Relaxed surfaces of Si21P3Zn3Hg (P-3m1)

Miller indices refer to the conventional cell with roughly a = 3.9 Å, c = 87.0 Å. A slab's termination, or an adsorbate's site, needn't be the most stable one. Unless it was free, the lattice is the bulk crystal's, which may come from another functional.

A (0001) slab (4 Hg, 12 P, 84 Si and 12 Zn atoms), relaxed in r2SCAN+rVV10:
112
Lattice="3.8804 0 0 0 6.7211 0 0 0 98.8937" pbc="T T F"
Hg 1.801 0.654 7.195
Hg 3.741 4.591 7.205
Zn 1.804 0.915 9.967
Zn 3.744 4.274 9.97
P 3.744 2.035 10.26
P 1.804 5.395 10.282
Si 3.744 2.038 12.53
Si 1.804 5.398 12.549
Si 1.804 3.155 13.317
Si 3.744 6.521 13.321
Si 1.804 3.156 15.672
Si 3.744 6.519 15.675
Si 1.804 0.917 16.446
Si 3.744 4.277 16.442
Si 1.804 0.917 18.8
Si 3.744 4.277 18.797
Si 3.744 2.037 19.569
Si 1.804 5.397 19.568
Si 3.744 2.037 21.924
Si 1.804 5.397 21.923
Si 1.804 3.157 22.694
Si 3.744 6.517 22.693
Si 1.804 3.157 25.049
Si 3.744 6.517 25.048
Si 1.804 0.916 25.818
Si 3.744 4.277 25.819
Si 1.804 0.914 28.173
Si 3.744 4.274 28.173
Si 3.745 2.034 28.944
Si 1.804 5.395 28.944
Si 3.744 2.062 31.299
Si 1.804 5.423 31.299
Si 1.804 3.18 32.07
Si 3.744 6.541 32.07
P 1.805 2.971 34.321
P 3.746 6.332 34.321
Zn 1.805 0.735 34.786
Zn 3.746 4.095 34.785
Zn 3.743 0.396 36.946
Zn 1.802 3.757 36.946
P 1.802 1.52 37.412
P 3.743 4.881 37.412
Si 1.803 1.312 39.662
Si 3.744 4.672 39.662
Si 3.744 2.43 40.433
Si 1.803 5.79 40.433
Si 3.744 2.458 42.788
Si 1.803 5.818 42.788
Si 3.744 0.217 43.559
Si 1.803 3.578 43.559
Si 3.744 0.215 45.914
Si 1.803 3.575 45.914
Si 1.803 1.335 46.684
Si 3.744 4.695 46.684
Si 1.804 1.335 49.038
Si 3.744 4.695 49.038
Si 3.744 2.455 49.808
Si 1.804 5.815 49.808
Si 3.744 2.454 52.163
Si 1.804 5.815 52.163
Si 3.744 0.214 52.933
Si 1.804 3.574 52.933
Si 3.742 0.214 55.288
Si 1.802 3.575 55.288
Si 1.802 1.334 56.059
Si 3.742 4.695 56.059
Si 1.827 1.32 58.414
Si 3.767 4.68 58.414
Si 3.766 2.441 59.185
Si 1.825 5.801 59.185
P 3.585 2.544 61.435
P 1.645 5.904 61.435
Zn 3.588 0.302 61.9
Zn 1.648 3.662 61.9
Zn 0.387 2.151 64.061
Zn 2.327 5.512 64.061
P 2.33 3.27 64.526
P 0.39 6.63 64.526
Si 0.209 0.012 66.777
Si 2.149 3.373 66.777
Si 2.148 1.133 67.548
Si 0.207 4.494 67.548
Si 2.173 1.119 69.903
Si 0.233 4.479 69.903
Si 0.233 2.239 70.673
Si 2.173 5.599 70.674
Si 0.231 2.239 73.028
Si 2.171 5.6 73.028
Si 2.171 3.359 73.798
Si 0.231 6.72 73.799
Si 2.172 3.359 76.153
Si 0.231 6.72 76.154
Si 2.172 1.119 76.924
Si 0.231 4.479 76.923
Si 2.172 1.118 79.279
Si 0.232 4.478 79.278
Si 0.232 2.238 80.05
Si 2.172 5.598 80.047
Si 0.232 2.238 82.405
Si 2.172 5.598 82.401
Si 2.172 3.359 83.175
Si 0.232 6.717 83.172
Si 2.172 3.36 85.53
Si 0.232 6.715 85.526
Si 2.172 1.117 86.298
Si 0.232 4.477 86.316
P 2.172 1.119 88.565
P 0.232 4.48 88.587
Zn 0.232 2.241 88.878
Zn 2.172 5.6 88.88
Hg 0.234 1.92 91.642
Hg 2.174 5.859 91.652
